Relaxed structures from a DFT study of the intrinsic stacking fault on (111) in a random fcc Cu0.75Pd0.25 alloy

They can include metastable forms and reference structures, such as a clean host or a free molecule. Learned potentials proposed many of the starting structures, and made any amorphous part.

The alloy (54 Cu and 18 Pd atoms), relaxed in r2SCAN:
72
Lattice="7.7939 -4.4998 0 0 8.9997 0 -1.299 0.75 12.75" pbc="T T T"
Cu 5.198 1.524 1.007
Cu 6.487 3.727 0.998
Cu 3.966 3.795 1.037
Pd 3.955 -0.772 1.118
Cu 6.516 -0.733 1.092
Pd 0.019 1.445 1.078
Cu 2.641 1.539 1.059
Pd 1.37 3.796 1.096
Cu -0.021 5.981 1.053
Cu 2.648 5.997 1.121
Cu 5.227 5.958 1.115
Cu 1.255 8.163 1.095
Pd 6.525 2.266 3.096
Cu 6.492 -2.213 3.213
Pd 2.498 0.002 3.205
Cu 5.197 -0.022 3.21
Cu -0.059 0.053 3.213
Pd 3.86 2.329 3.191
Cu 0.026 4.473 3.2
Cu 5.219 4.558 3.202
Cu 1.33 6.679 3.165
Cu 3.948 6.705 3.227
Cu 1.259 2.294 3.255
Cu 2.623 4.558 3.254
Cu 6.484 -3.693 5.305
Cu 5.234 -1.555 5.306
Pd 6.497 0.692 5.287
Cu 1.292 0.806 5.338
Cu 3.864 0.761 5.319
Cu 0.044 2.968 5.306
Cu 5.17 3.042 5.319
Cu 1.33 5.209 5.322
Cu 3.931 5.191 5.339
Pd 0.024 7.55 5.305
Cu 2.593 3.017 5.353
Pd 2.681 7.436 5.366
Cu 3.911 -0.787 7.444
Cu 1.299 -0.749 7.434
Cu 0.039 1.473 7.399
Cu 2.549 1.525 7.378
Cu 1.335 3.812 7.392
Cu 5.125 5.998 7.439
Pd 6.56 -0.844 7.478
Pd 5.098 1.521 7.456
Cu 3.828 3.787 7.473
Pd 6.459 3.83 7.487
Cu 0.021 6.01 7.466
Cu 2.585 5.984 7.483
Pd 2.57 -0.005 9.487
Pd 1.251 2.369 9.493
Cu 1.282 6.737 9.516
Cu 3.919 6.693 9.531
Cu 6.456 -2.343 9.598
Cu 3.871 2.303 9.611
Cu 6.467 2.259 9.572
Cu 5.15 4.486 9.607
Cu 0.023 4.602 9.598
Cu 2.611 4.563 9.577
Cu -0.035 9.003 9.569
Pd 5.232 -0.033 9.664
Cu 5.232 -1.549 11.727
Cu 6.464 0.713 11.746
Pd 1.248 0.827 11.724
Cu 3.909 0.774 11.718
Cu 5.15 2.969 11.679
Cu -0.043 3.057 11.654
Cu 2.608 3.05 11.699
Cu 1.324 5.197 11.66
Cu 3.936 5.193 11.684
Cu 6.449 5.217 11.662
Pd -0.057 7.426 11.685
Pd 2.668 7.396 11.677

The alloy (54 Cu and 18 Pd atoms), relaxed in r2SCAN:
72
Lattice="7.7939 -4.4998 0 0 8.9997 0 0 -1.4999 12.7516" pbc="T T T"
Pd 5.268 -1.471 1.025
Cu 6.508 0.807 1.016
Cu 0.018 2.988 1.024
Pd 2.621 3.032 1.05
Cu 6.454 -3.819 1.078
Cu 2.596 -1.508 1.062
Pd 1.221 0.706 1.119
Cu 3.922 0.782 1.077
Cu 5.222 2.978 1.084
Cu 7.742 2.966 1.099
Cu 3.933 5.227 1.053
Cu 1.344 5.3 1.051
Pd 0.041 4.521 3.083
Cu 7.765 -4.5 3.246
Pd 3.856 -2.278 3.182
Cu 6.512 -2.31 3.167
Cu 2.57 0.035 3.229
Cu 1.331 2.222 3.217
Cu 3.886 2.298 3.235
Cu 6.503 2.311 3.214
Cu 2.632 4.468 3.189
Cu 5.22 4.455 3.177
Cu 1.268 6.84 3.161
Pd 5.168 0.093 3.252
Cu 6.526 -3.808 5.301
Pd 7.785 -1.554 5.284
Cu 5.17 -1.498 5.327
Cu 2.607 -1.448 5.313
Cu 1.343 0.716 5.298
Cu 5.219 2.938 5.33
Cu 2.621 2.966 5.326
Cu 7.786 3.048 5.311
Pd 1.317 5.316 5.297
Cu 3.883 0.778 5.364
Cu 6.475 0.796 5.35
Pd 3.978 5.186 5.373
Cu 5.227 -3.048 7.439
Cu 1.347 -0.779 7.385
Cu 3.849 -0.719 7.368
Cu 2.632 1.565 7.394
Cu 6.426 3.74 7.431
Cu 2.601 6.002 7.427
Pd 6.399 -0.736 7.474
Pd 0.066 1.4 7.476
Cu 5.131 1.538 7.481
Pd 7.765 1.576 7.504
Cu 3.884 3.734 7.487
Cu 1.316 3.762 7.454
Pd 3.894 -2.251 9.458
Pd 2.56 0.12 9.495
Cu 5.228 4.434 9.532
Cu 2.569 4.49 9.507
Cu 7.765 -4.606 9.588
Cu 7.767 0.006 9.585
Cu 5.183 0.061 9.611
Cu 6.456 2.238 9.625
Cu 1.325 2.347 9.589
Cu 3.911 2.317 9.581
Cu 1.278 6.763 9.57
Pd 6.552 -2.297 9.689
Cu 2.587 2.959 11.646
Pd 3.944 5.149 11.635
Cu 6.55 -3.859 11.713
Pd 2.614 -1.441 11.698
Cu 5.215 -1.44 11.704
Cu 6.449 0.742 11.7
Cu 1.249 0.778 11.654
Cu 3.934 0.792 11.678
Cu 5.215 2.93 11.707
Cu 7.744 2.972 11.69
Pd 1.227 5.213 11.678
Cu 0 2.965 11.772

The alloy (54 Cu and 18 Pd atoms), relaxed in r2SCAN:
72
Lattice="7.7939 -4.4998 0 0 8.9997 0 1.299 0.75 12.7463" pbc="T T T"
Pd 5.29 -1.48 1.036
Cu 3.943 0.784 1.014
Cu 6.522 0.795 1.013
Cu 5.245 3.034 1.031
Cu 7.736 3.007 1.04
Cu 7.83 -1.472 1.095
Pd 1.236 0.732 1.129
Pd 2.663 3.032 1.066
Cu 1.323 5.23 1.054
Cu 6.47 5.221 1.078
Cu 3.934 5.255 1.09
Cu 2.552 7.442 1.062
Pd 3.824 -0.751 3.118
Pd 7.838 1.531 3.125
Cu 2.632 5.954 3.145
Cu 7.74 -2.969 3.241
Cu 6.543 -0.739 3.188
Cu 2.534 1.529 3.248
Pd 5.146 1.584 3.173
Cu 1.312 3.707 3.185
Cu 3.902 3.817 3.227
Cu 6.488 3.824 3.189
Cu 5.208 5.982 3.186
Cu 1.228 8.303 3.231
Cu 7.843 -1.554 5.308
Pd 5.275 -1.503 5.327
Cu 1.271 0.79 5.321
Cu 3.897 0.774 5.325
Cu 6.479 0.787 5.3
Cu 2.672 2.949 5.3
Cu 5.21 3.034 5.335
Cu 7.731 3.032 5.317
Pd 1.334 5.16 5.295
Cu 3.947 5.228 5.319
Cu 6.504 5.216 5.335
Pd 2.561 7.519 5.328
Cu 7.724 -3.011 7.44
Cu 3.891 -0.763 7.425
Cu 6.526 -0.798 7.425
Cu 2.644 1.455 7.394
Cu 5.151 1.529 7.356
Cu 3.941 3.813 7.386
Pd 7.707 1.501 7.461
Pd 1.38 3.635 7.493
Cu 6.429 3.789 7.466
Cu 2.619 5.995 7.48
Cu 5.183 6.005 7.467
Pd 1.253 8.318 7.516
Pd 5.19 -0.006 9.45
Cu 6.523 -2.315 9.532
Pd 3.856 2.361 9.495
Cu 3.875 6.734 9.514
Cu 2.572 -0.002 9.574
Cu 1.272 2.137 9.6
Cu 6.482 2.303 9.588
Cu 7.747 4.487 9.627
Cu 2.628 4.588 9.604
Cu 5.208 4.565 9.564
Cu 1.27 6.744 9.581
Pd 7.848 -0.055 9.682
Pd 5.244 -1.599 11.646
Cu 7.864 -1.597 11.72
Cu 1.253 0.724 11.692
Pd 3.904 0.793 11.695
Cu 6.516 0.797 11.69
Cu 2.56 3.031 11.677
Cu 5.239 3.04 11.655
Cu 7.748 2.983 11.68
Cu 3.9 5.202 11.656
Cu 6.518 5.193 11.697
Pd 2.522 7.434 11.679
Cu 1.294 5.196 11.768

The alloy (54 Cu and 18 Pd atoms), relaxed in r2SCAN:
72
Lattice="7.7939 -4.4998 0 0 8.9997 0 -1.299 0.75 12.7419" pbc="T T T"
Cu 3.922 0.776 1.041
Cu 6.508 0.787 0.999
Cu 5.241 3.031 1.028
Cu 1.333 5.228 1.034
Cu -0.058 7.512 1.015
Pd 5.254 -1.484 1.063
Pd 1.222 0.739 1.136
Cu 0.017 3.042 1.103
Pd 2.656 3.032 1.068
Cu 3.928 5.249 1.091
Cu 6.463 5.227 1.073
Cu 2.543 7.441 1.079
Pd 0.044 6.018 3.068
Pd 3.793 -0.751 3.183
Cu 6.486 -0.765 3.191
Cu 1.244 -0.702 3.22
Cu -0.034 1.552 3.231
Pd 5.155 1.574 3.166
Cu 1.327 3.734 3.187
Cu 3.909 3.814 3.214
Cu 6.512 3.818 3.169
Cu 2.623 5.943 3.164
Cu 5.226 5.973 3.182
Cu 2.543 1.544 3.252
Cu 6.523 -2.33 5.308
Cu 0.009 0.049 5.272
Cu 5.177 -0.007 5.297
Cu 1.311 2.24 5.316
Cu 3.855 2.292 5.3
Cu 6.476 2.27 5.277
Pd -0.013 4.447 5.28
Cu 5.22 4.441 5.274
Cu 2.617 4.462 5.311
Pd 1.291 6.804 5.345
Cu 2.605 0.07 5.353
Pd 3.971 6.679 5.355
Cu 3.879 -0.798 7.422
Cu 1.327 -0.73 7.422
Cu 0.06 1.472 7.4
Pd 5.127 1.49 7.405
Cu 2.563 1.556 7.383
Cu 1.347 3.806 7.416
Cu 3.861 3.792 7.44
Pd 6.534 3.778 7.424
Pd 6.521 -0.858 7.488
Cu 5.176 5.943 7.503
Cu 0.02 5.984 7.474
Cu 2.598 6.001 7.491
Pd 2.59 0.004 9.474
Pd 1.261 2.367 9.521
Cu 1.284 6.734 9.505
Cu 3.935 6.689 9.544
Cu 6.473 -2.34 9.616
Cu 6.47 2.249 9.55
Cu 3.897 2.307 9.568
Cu 5.187 4.471 9.589
Cu 0.022 4.585 9.597
Cu 2.631 4.558 9.566
Cu -0.028 9.006 9.557
Pd 5.238 -0.031 9.686
Cu 1.306 5.195 11.644
Cu 5.256 -1.58 11.73
Pd 1.297 0.79 11.708
Cu 3.907 0.798 11.703
Cu -0.045 3.035 11.688
Cu 2.646 3.032 11.659
Cu 5.151 2.981 11.662
Cu 3.929 5.189 11.682
Cu 6.445 5.231 11.68
Pd -0.077 7.436 11.657
Pd 2.641 7.397 11.653
Cu 6.491 0.701 11.757

The alloy (54 Cu and 18 Pd atoms), relaxed in r2SCAN:
72
Lattice="7.7939 -4.4998 0 0 8.9997 0 0 -1.4999 12.7497" pbc="T T T"
Cu 3.931 0.777 1.04
Cu 6.51 0.785 0.987
Cu 5.249 3.029 1.029
Cu 7.74 3.017 1.003
Cu 1.333 5.223 1.026
Cu 6.468 -3.772 1.066
Cu 2.548 -1.562 1.079
Pd 5.255 -1.487 1.059
Pd 1.23 0.743 1.132
Cu 0.019 3.043 1.092
Pd 2.664 3.034 1.073
Cu 3.935 5.244 1.094
Pd 0.046 6.028 3.055
Cu 5.233 -3.026 3.184
Cu 7.763 -2.941 3.226
Cu 6.487 -0.756 3.178
Cu 1.241 -0.685 3.215
Pd 3.8 -0.744 3.181
Cu 2.562 1.549 3.247
Pd 5.165 1.58 3.176
Cu 1.331 3.732 3.18
Cu 3.918 3.81 3.232
Cu 6.513 3.824 3.174
Cu 2.632 5.935 3.153
Pd 7.79 -0.04 5.248
Cu 7.778 -4.432 5.293
Pd 3.972 -2.319 5.34
Cu 6.518 -2.287 5.283
Cu 5.163 0.018 5.309
Cu 2.594 0.064 5.331
Cu 1.34 2.232 5.281
Cu 3.895 2.261 5.345
Cu 6.48 2.297 5.296
Cu 2.623 4.439 5.319
Cu 5.237 4.443 5.299
Pd 1.316 6.805 5.289
Cu 6.418 -3.722 7.405
Cu 2.608 -1.467 7.4
Cu 5.188 -1.494 7.424
Cu 1.327 0.772 7.377
Cu 3.866 0.761 7.398
Pd 0.054 2.951 7.429
Cu 2.637 2.968 7.436
Cu 5.15 3.017 7.424
Cu 3.888 5.158 7.408
Pd 6.419 0.776 7.467
Pd 7.765 3.103 7.486
Cu 1.347 5.263 7.456
Pd 3.851 -2.31 9.46
Pd 2.553 0.085 9.526
Cu 2.584 4.428 9.501
Cu 5.231 4.422 9.521
Cu 7.767 -4.509 9.627
Pd 6.514 -2.27 9.638
Cu 5.182 0.021 9.599
Cu 7.783 0.013 9.554
Cu 6.484 2.242 9.629
Cu 1.313 2.301 9.61
Cu 3.937 2.273 9.554
Cu 1.243 6.729 9.556
Cu 2.612 2.93 11.644
Cu 6.549 -3.816 11.725
Cu 7.784 -1.554 11.743
Pd 2.604 -1.473 11.716
Cu 5.206 -1.472 11.7
Cu 6.455 0.727 11.667
Cu 1.262 0.779 11.705
Cu 3.945 0.771 11.672
Cu 5.226 2.934 11.695
Cu 7.752 2.992 11.678
Pd 3.946 5.13 11.657
Pd 1.233 5.178 11.667

The alloy (54 Cu and 18 Pd atoms), relaxed in r2SCAN:
72
Lattice="7.7939 -4.4998 0 0 8.9997 0 1.299 0.75 12.7509" pbc="T T T"
Cu 3.937 0.774 1.032
Cu 6.526 0.794 0.968
Cu 5.242 3.035 1.027
Cu 7.726 3.029 1.025
Cu 1.332 5.218 1.027
Pd 5.272 -1.477 1.064
Cu 7.823 -1.452 1.07
Pd 1.234 0.742 1.122
Pd 2.668 3.035 1.07
Cu 3.936 5.246 1.123
Cu 6.467 5.236 1.062
Cu 2.531 7.443 1.097
Pd 7.842 1.517 3.06
Cu 7.769 -2.946 3.22
Pd 3.808 -0.751 3.177
Cu 6.501 -0.76 3.176
Cu 2.568 1.541 3.237
Pd 5.171 1.573 3.162
Cu 1.339 3.724 3.179
Cu 3.924 3.804 3.234
Cu 6.511 3.824 3.176
Cu 2.635 5.933 3.161
Cu 5.239 5.974 3.194
Cu 1.241 8.312 3.214
Cu 6.527 -2.304 5.29
Pd 7.805 -0.064 5.252
Cu 2.601 0.047 5.322
Cu 5.17 0.01 5.297
Cu 1.356 2.211 5.282
Cu 3.903 2.26 5.333
Cu 6.476 2.294 5.286
Cu 5.232 4.445 5.319
Cu 2.636 4.451 5.316
Cu 7.782 4.557 5.292
Pd 3.977 6.685 5.35
Pd 1.319 6.796 5.289
Pd 7.877 -1.604 7.436
Cu 5.225 -1.539 7.418
Cu 1.345 0.713 7.377
Cu 3.86 0.767 7.368
Pd 6.42 0.774 7.419
Cu 2.645 3.034 7.383
Cu 5.135 3.036 7.442
Cu 6.421 5.25 7.428
Cu 2.592 7.487 7.415
Pd 7.758 3.081 7.47
Cu 3.881 5.23 7.472
Cu 1.324 5.252 7.455
Pd 3.873 -0.795 9.455
Pd 2.528 1.565 9.504
Cu 5.186 5.936 9.538
Cu 2.576 5.967 9.529
Cu 7.739 -3.09 9.584
Pd 6.576 -0.76 9.612
Cu 7.819 1.538 9.599
Cu 5.205 1.558 9.555
Cu 1.347 3.819 9.569
Cu 3.9 3.777 9.55
Cu 6.444 3.754 9.585
Cu 1.247 8.247 9.568
Cu 5.217 3.028 11.648
Cu 3.871 5.186 11.634
Pd 5.201 -1.61 11.731
Cu 7.868 -1.557 11.7
Cu 1.236 0.75 11.686
Pd 3.927 0.792 11.695
Cu 6.531 0.793 11.685
Cu 2.584 3.032 11.685
Cu 7.723 3.012 11.662
Cu 1.26 5.187 11.677
Cu 6.492 5.196 11.694
Pd 2.486 7.434 11.699

The alloy (54 Cu and 18 Pd atoms), relaxed in r2SCAN:
72
Lattice="7.7947 -4.5003 0 0 9.0005 0 -1.2991 0.75 12.7457" pbc="T T T"
Pd 1.305 -0.689 1.027
Cu 2.664 1.493 1.047
Pd 1.292 3.649 1.029
Cu 3.941 3.768 1.041
Cu 6.456 -0.815 1.103
Cu 3.919 -0.709 1.125
Cu -0.059 1.475 1.078
Cu 5.151 1.564 1.113
Cu 6.454 3.793 1.097
Pd -0.092 5.965 1.095
Cu 2.598 5.992 1.079
Cu 5.226 5.981 1.101
Cu 5.284 0.044 3.139
Cu 6.56 -2.251 3.197
Pd 3.983 -2.182 3.219
Cu -0.038 0.039 3.211
Cu 2.586 0.044 3.17
Cu 1.296 2.18 3.184
Cu 3.918 2.236 3.153
Cu 6.433 2.279 3.221
Cu 0.004 4.451 3.23
Pd 2.648 4.471 3.191
Cu 5.247 4.507 3.201
Pd 1.271 6.776 3.264
Pd 3.933 0.663 5.239
Cu 6.47 -3.705 5.324
Cu 5.241 -1.544 5.309
Cu 1.267 0.732 5.295
Cu 6.538 0.714 5.252
Cu 0.008 2.954 5.27
Cu 5.163 3.075 5.277
Pd 2.578 3.006 5.352
Cu 1.28 5.235 5.378
Cu 3.915 5.28 5.367
Pd -0.083 7.527 5.407
Cu 2.588 7.466 5.392
Cu 3.866 -0.83 7.44
Pd 6.527 -0.819 7.364
Cu -0.013 1.453 7.438
Pd 5.271 1.605 7.403
Cu 0.047 5.973 7.443
Cu 2.619 5.966 7.431
Cu 5.177 5.982 7.441
Cu 1.291 8.241 7.449
Pd 2.556 1.452 7.516
Cu 1.335 3.756 7.478
Cu 3.906 3.812 7.464
Cu 6.495 3.838 7.501
Cu 5.198 4.537 9.514
Pd 1.317 6.77 9.523
Cu 6.49 -2.31 9.559
Cu -0.018 0.026 9.575
Cu 2.56 0 9.602
Pd 5.137 -0.034 9.568
Cu 1.298 2.211 9.611
Cu 3.876 2.304 9.556
Cu 6.507 2.287 9.562
Pd 0.048 4.434 9.615
Cu 2.659 4.483 9.584
Cu 3.922 6.697 9.557
Cu 6.49 -3.694 11.643
Cu 1.262 0.774 11.65
Pd 5.182 3.113 11.63
Cu 5.234 -1.515 11.723
Cu 6.496 0.742 11.681
Cu -0.014 2.922 11.69
Cu 2.537 3.059 11.688
Cu 1.307 5.233 11.711
Cu 3.902 5.29 11.691
Cu -0.018 7.495 11.672
Pd 3.852 0.819 11.759
Pd 2.594 7.476 11.762

The alloy (54 Cu and 18 Pd atoms), relaxed in r2SCAN:
72
Lattice="7.7947 -4.5003 0 0 9.0005 0 0 -1.5001 12.7538" pbc="T T T"
Cu 6.495 -3.734 1.012
Cu 7.732 -1.509 1.042
Pd 2.579 2.969 0.968
Cu 5.215 3.024 1.038
Pd 1.174 5.294 1.011
Cu 5.221 -1.528 1.117
Pd 2.574 -1.415 1.103
Cu 1.225 0.782 1.072
Cu 3.898 0.771 1.088
Cu 6.425 0.766 1.144
Cu 7.742 3.081 1.119
Cu 3.914 5.241 1.058
Cu 6.567 -2.228 3.137
Cu 3.875 -2.214 3.186
Cu 0.055 0.026 3.194
Cu 2.573 0.005 3.227
Cu 5.203 -0.04 3.168
Cu 7.726 -0.003 3.201
Cu 1.282 2.244 3.186
Pd 3.936 2.219 3.186
Cu 6.544 2.255 3.205
Pd 2.547 4.546 3.217
Pd 5.28 4.56 3.192
Cu 1.254 6.813 3.238
Cu 0.035 2.964 5.248
Cu 6.527 -3.8 5.307
Pd 5.227 -1.595 5.256
Cu 2.57 -1.504 5.31
Cu 1.303 0.73 5.269
Cu 6.468 0.82 5.276
Cu 7.769 3.052 5.334
Pd 3.888 0.769 5.373
Cu 2.577 2.994 5.357
Cu 5.218 3.03 5.362
Cu 3.882 5.208 5.37
Pd 1.219 5.281 5.397
Cu 5.159 -3.09 7.437
Cu 1.292 -0.795 7.437
Pd 6.576 -0.646 7.41
Pd 0.024 1.423 7.36
Cu 1.348 3.721 7.424
Cu 3.92 3.707 7.412
Cu 6.482 3.716 7.449
Cu 2.597 5.996 7.435
Pd 3.865 -0.791 7.537
Cu 2.629 1.505 7.471
Cu 5.22 1.558 7.481
Cu 0.01 6.083 7.509
Cu 5.234 4.415 9.535
Pd 2.625 4.517 9.499
Pd 6.439 -2.302 9.564
Cu 3.857 -2.245 9.614
Cu 0.001 -0.08 9.565
Cu 2.594 -0.042 9.62
Cu 5.206 0.042 9.586
Pd 1.345 2.182 9.598
Cu 3.96 2.221 9.563
Cu 6.519 2.251 9.558
Cu 0.028 4.526 9.567
Cu 1.295 6.78 9.578
Cu 3.885 0.776 11.632
Cu 6.535 -3.802 11.7
Cu 2.558 -1.452 11.697
Cu 7.79 -1.539 11.678
Cu 1.254 0.699 11.681
Pd 6.563 0.795 11.707
Cu 2.609 2.985 11.665
Cu 5.218 2.979 11.677
Pd 3.941 5.184 11.704
Cu 1.323 5.298 11.651
Cu 0.03 7.531 11.693
Pd 5.166 -1.475 11.768

The alloy (54 Cu and 18 Pd atoms), relaxed in r2SCAN:
72
Lattice="7.7947 -4.5003 0 0 9.0005 0 1.2991 0.75 12.7466" pbc="T T T"
Pd 2.547 2.919 0.995
Cu 3.909 5.217 1.041
Cu 6.477 5.232 1.019
Pd 1.204 5.258 0.995
Cu 5.221 -1.496 1.089
Cu 7.716 -1.538 1.052
Cu 1.205 0.758 1.067
Cu 3.922 0.792 1.146
Cu 6.457 0.766 1.125
Cu 5.216 3.004 1.054
Cu 7.765 3.059 1.102
Pd 2.595 7.621 1.074
Cu 6.525 -0.731 3.132
Cu 7.833 -3.008 3.172
Cu 3.943 -0.687 3.229
Cu 2.568 1.441 3.211
Cu 5.217 1.487 3.175
Cu 7.756 1.538 3.175
Cu 1.24 3.715 3.19
Pd 3.888 3.68 3.161
Cu 6.538 3.75 3.165
Pd 2.545 6.018 3.21
Pd 5.269 6.03 3.196
Cu 1.26 8.304 3.212
Cu 7.782 -1.564 5.257
Pd 6.518 0.68 5.272
Cu 1.287 0.803 5.33
Cu 3.888 0.795 5.311
Cu 2.583 2.978 5.277
Cu 7.815 3.067 5.283
Cu 1.316 5.212 5.29
Cu 6.549 5.28 5.34
Cu 5.209 -1.529 5.354
Pd 5.231 3.072 5.358
Cu 3.892 5.263 5.362
Pd 2.599 7.567 5.385
Cu 7.782 -3.038 7.438
Cu 6.452 -0.828 7.44
Cu 3.913 -0.732 7.449
Cu 2.59 1.463 7.44
Pd 7.867 1.612 7.433
Pd 1.294 3.668 7.361
Cu 2.639 5.983 7.416
Cu 5.223 5.966 7.399
Pd 5.161 1.491 7.54
Cu 3.916 3.767 7.453
Cu 6.53 3.818 7.486
Cu 1.328 8.328 7.497
Cu 6.533 -2.34 9.524
Cu 7.821 4.501 9.55
Pd 3.921 6.763 9.491
Pd 7.726 -0.053 9.574
Cu 2.592 0.03 9.577
Cu 5.149 0.013 9.611
Cu 1.294 2.171 9.561
Cu 3.885 2.218 9.622
Cu 6.498 2.3 9.591
Pd 2.633 4.437 9.588
Cu 5.25 4.47 9.551
Cu 1.327 6.779 9.573
Cu 5.174 3.033 11.644
Pd 5.24 -1.571 11.689
Cu 7.824 -1.556 11.7
Cu 1.32 0.78 11.687
Cu 3.849 0.812 11.689
Cu 2.535 2.95 11.674
Pd 7.854 3.05 11.702
Cu 1.281 5.205 11.677
Cu 3.909 5.214 11.665
Cu 6.509 5.222 11.668
Cu 2.623 7.545 11.653
Pd 6.446 0.789 11.773

The alloy (54 Cu and 18 Pd atoms), relaxed in r2SCAN:
72
Lattice="7.7947 -4.5003 0 0 9.0005 0 -1.2991 0.75 12.7569" pbc="T T T"
Pd 2.578 -1.376 1.047
Pd 2.565 2.94 1.003
Cu 5.224 3.012 1.039
Cu 3.925 5.244 1.03
Cu 6.485 5.239 1.032
Pd 1.2 5.267 1.015
Cu 5.227 -1.475 1.082
Cu 1.207 0.77 1.062
Cu 3.913 0.802 1.115
Cu 6.458 0.773 1.112
Cu -0.066 2.972 1.059
Cu -0.039 7.56 1.106
Cu 6.573 -0.704 3.136
Cu 5.225 1.504 3.14
Pd 3.952 3.741 3.142
Pd 5.287 -2.926 3.189
Cu 1.252 -0.69 3.201
Cu 3.882 -0.689 3.157
Cu 0.05 1.521 3.175
Cu 2.56 1.463 3.178
Cu 1.287 3.73 3.202
Cu 6.545 3.76 3.193
Cu -0.052 6.024 3.197
Pd 2.581 6.033 3.208
Pd 5.207 -0.065 5.219
Cu 6.545 -2.298 5.304
Cu -0.019 0.042 5.304
Cu 2.56 0.002 5.286
Cu 1.249 2.256 5.301
Pd 3.849 2.273 5.29
Cu 6.48 2.284 5.276
Cu 0.03 4.473 5.271
Cu 2.588 4.505 5.345
Cu 5.231 4.516 5.351
Cu 3.912 6.709 5.37
Pd 1.259 6.778 5.363
Cu 3.845 -0.813 7.432
Pd 6.54 -0.844 7.415
Cu -0.033 1.437 7.449
Cu 1.335 3.78 7.413
Cu 6.537 3.768 7.43
Cu 5.2 5.945 7.442
Cu 0.018 5.984 7.431
Cu 2.642 5.966 7.437
Cu 1.264 8.265 7.439
Pd 2.523 1.492 7.494
Pd 5.24 1.56 7.472
Cu 3.91 3.793 7.454
Cu 2.661 4.467 9.546
Cu 5.227 4.479 9.522
Cu 3.946 6.654 9.528
Pd 1.325 6.77 9.501
Cu 6.498 -2.338 9.596
Pd 5.14 -0.074 9.606
Cu -0.017 0.018 9.569
Cu 2.555 0.019 9.592
Cu 1.284 2.212 9.611
Cu 3.883 2.287 9.588
Cu 6.522 2.265 9.577
Pd 0.059 4.435 9.618
Cu 2.572 3.041 11.639
Cu 6.519 -3.726 11.697
Cu 5.233 -1.559 11.729
Cu 6.486 0.709 11.697
Cu 1.25 0.81 11.673
Cu -0.052 2.953 11.697
Pd 5.255 3.054 11.696
Cu 1.322 5.23 11.685
Cu 3.92 5.227 11.664
Pd 2.652 7.44 11.686
Cu 0.021 7.537 11.653
Pd 3.848 0.798 11.77

The alloy (54 Cu and 18 Pd atoms), relaxed in r2SCAN:
72
Lattice="7.7947 -4.5003 0 0 9.0005 0 0 -1.5001 12.7462" pbc="T T T"
Cu 6.485 -3.757 1.031
Cu 7.732 -1.53 1.045
Pd 2.571 2.933 1.007
Cu 3.914 5.24 1.046
Pd 1.199 5.263 1.018
Cu 5.23 -1.482 1.085
Pd 2.581 -1.383 1.067
Cu 1.215 0.766 1.063
Cu 3.925 0.79 1.11
Cu 6.459 0.771 1.112
Cu 5.222 3.01 1.056
Cu 7.758 3.063 1.114
Cu 6.569 -0.71 3.126
Pd 5.272 -2.933 3.191
Cu 1.248 -0.688 3.21
Cu 3.892 -0.697 3.172
Cu 2.577 1.448 3.172
Cu 0.042 1.515 3.16
Cu 5.226 1.494 3.154
Cu 7.731 1.531 3.198
Cu 1.282 3.724 3.185
Pd 3.936 3.727 3.169
Cu 6.533 3.763 3.192
Pd 2.559 6.03 3.235
Pd 5.237 -0.075 5.235
Cu 1.302 2.212 5.225
Cu 0.037 4.483 5.23
Cu 7.759 -4.452 5.296
Cu 6.536 -2.287 5.286
Cu 2.57 -0.014 5.285
Pd 3.88 2.254 5.328
Cu 6.464 2.312 5.288
Cu 5.206 4.531 5.346
Cu 3.884 -2.27 5.369
Cu 2.573 4.496 5.357
Pd 1.22 6.794 5.384
Pd 0.062 2.958 7.329
Cu 6.484 -3.784 7.399
Cu 5.182 -1.546 7.409
Cu 1.266 0.663 7.386
Cu 2.634 3.017 7.412
Cu 1.336 5.26 7.429
Cu 3.933 5.26 7.406
Cu 2.575 -1.558 7.485
Pd 3.824 0.696 7.517
Pd 6.547 0.816 7.453
Cu 5.195 3.052 7.46
Cu 7.767 3.06 7.485
Pd 6.459 -2.29 9.539
Cu 3.874 -2.207 9.532
Cu 5.243 4.45 9.533
Pd 2.622 4.529 9.505
Cu 7.792 -4.562 9.567
Cu 2.582 -0.09 9.616
Cu 5.199 0.021 9.587
Pd 1.38 2.146 9.572
Cu 3.976 2.245 9.596
Cu 6.509 2.284 9.585
Cu 0.017 4.489 9.569
Cu 1.254 6.756 9.567
Cu 3.874 0.773 11.639
Cu 6.535 -3.793 11.701
Cu 2.555 -1.462 11.668
Cu 1.256 0.699 11.685
Pd 6.558 0.802 11.703
Cu 0.008 2.953 11.666
Cu 2.615 2.974 11.678
Cu 5.216 2.985 11.689
Pd 3.946 5.193 11.688
Cu 1.318 5.283 11.656
Cu 0.025 7.534 11.698
Pd 5.166 -1.469 11.751
